Relaxed crystal structures

TiNBr (R-3m), relaxed in r2SCAN+D4:
{"group": "R-3m", "cell": {"a": 3.433, "c": 28.687}, "sites": [["Ti", "6c", 0, 0, 0.208], ["N", "6c", 0, 0, 0.1384], ["Br", "6c", 0, 0, 0.3921]]}
